Relaxed surfaces of CaBi2 (Cmcm)

Miller indices refer to the conventional cell with roughly a = 4.7 Å, b = 17.1 Å, c = 4.6 Å. A slab's termination, or an adsorbate's site, needn't be the most stable one. Unless it was free, the lattice is the bulk crystal's, which may come from another functional.

A (010) slab with Bi6 beyond the crystal's formula (10 Bi and 2 Ca atoms), relaxed in r2SCAN+rVV10:
12
Lattice="4.5032 0 0 0 4.7339 0 0 0 30.0116" pbc="T T F"
Bi 1.126 2.602 7.6
Bi 3.377 4.659 7.654
Bi 3.379 0.232 10.699
Bi 1.125 2.379 10.715
Ca 1.124 4.665 13.313
Bi 3.374 2.312 13.832
Bi 1.128 2.424 16.18
Ca 3.379 0.071 16.698
Bi 3.378 2.356 19.294
Bi 1.126 4.502 19.314
Bi 1.127 0.072 22.36
Bi 3.378 2.129 22.411

A (010) slab with Bi4 beyond the crystal's formula (8 Bi and 2 Ca atoms), relaxed in r2SCAN+rVV10:
10
Lattice="4.5032 0 0 0 4.7339 0 0 0 27.0674" pbc="T T F"
Bi 1.126 0 8.142
Bi 3.377 2.367 8.138
Bi 1.126 2.367 10.687
Ca 3.377 0 10.833
Bi 1.126 0 13.549
Bi 3.377 2.367 13.519
Ca 1.126 2.367 16.234
Bi 3.377 0 16.38
Bi 1.126 0 18.93
Bi 3.377 2.367 18.925

A (010) slab with Bi2 beyond the crystal's formula (6 Bi and 2 Ca atoms), relaxed in r2SCAN+rVV10:
8
Lattice="4.5032 0 0 0 4.7339 0 0 0 23.9009" pbc="T T F"
Bi 3.377 0 7.572
Bi 1.126 2.367 7.721
Ca 1.126 0 10.27
Bi 3.377 2.367 10.81
Bi 1.126 2.367 13.091
Ca 3.377 0 13.631
Bi 3.377 2.367 16.18
Bi 1.126 0 16.329

A (010) slab (12 Bi and 6 Ca atoms), relaxed in r2SCAN+rVV10:
18
Lattice="4.5032 0 0 0 9.4677 0 0 0 27.0674" pbc="T T F"
Ca 1.126 0.005 8.013
Bi 3.377 2.517 8.243
Bi 3.377 6.957 8.232
Bi 1.126 2.344 10.375
Bi 1.126 7.124 10.371
Ca 3.377 4.74 10.868
Ca 3.377 9.461 11.053
Bi 3.377 2.386 13.372
Bi 3.377 7.086 13.417
Bi 1.126 4.749 13.651
Bi 1.126 9.449 13.696
Ca 1.126 2.374 16.014
Ca 1.126 7.095 16.199
Bi 3.377 0.023 16.692
Bi 3.377 4.71 16.697
Bi 1.126 4.877 18.836
Bi 1.126 9.318 18.824
Ca 3.377 2.362 19.055

A (010) slab (8 Bi and 4 Ca atoms), relaxed in r2SCAN+rVV10:
12
Lattice="4.5032 0 0 0 4.7339 0 0 0 30.0116" pbc="T T F"
Bi 3.375 4.714 7.341
Ca 1.125 2.361 7.757
Bi 3.376 4.589 10.32
Bi 1.126 2.412 10.952
Ca 1.128 0.061 13.296
Bi 3.379 2.431 13.881
Bi 1.128 2.431 16.131
Ca 3.38 0.061 16.715
Bi 3.378 2.412 19.06
Bi 1.125 4.589 19.691
Ca 3.376 2.361 22.255
Bi 1.123 4.714 22.671
